Relaxed structures from a DFT study of V8O (P42/mnm)

They can include metastable forms and reference structures, such as a clean host or a free molecule. Learned potentials proposed many of the starting structures, and made any amorphous part.

A crystal (V8O), relaxed in rev-vdW-DF2:
{"group": "P4_2/mnm", "cell": {"a": 8.672, "c": 2.958}, "sites": [["O", "2a", 0, 0, 0], ["V", "4f", 0.1186, 0.8814, 0.5], ["V", "4f", 0.1565, 0.1565, 0], ["V", "8i", 0.1174, 0.6283, 0]]}
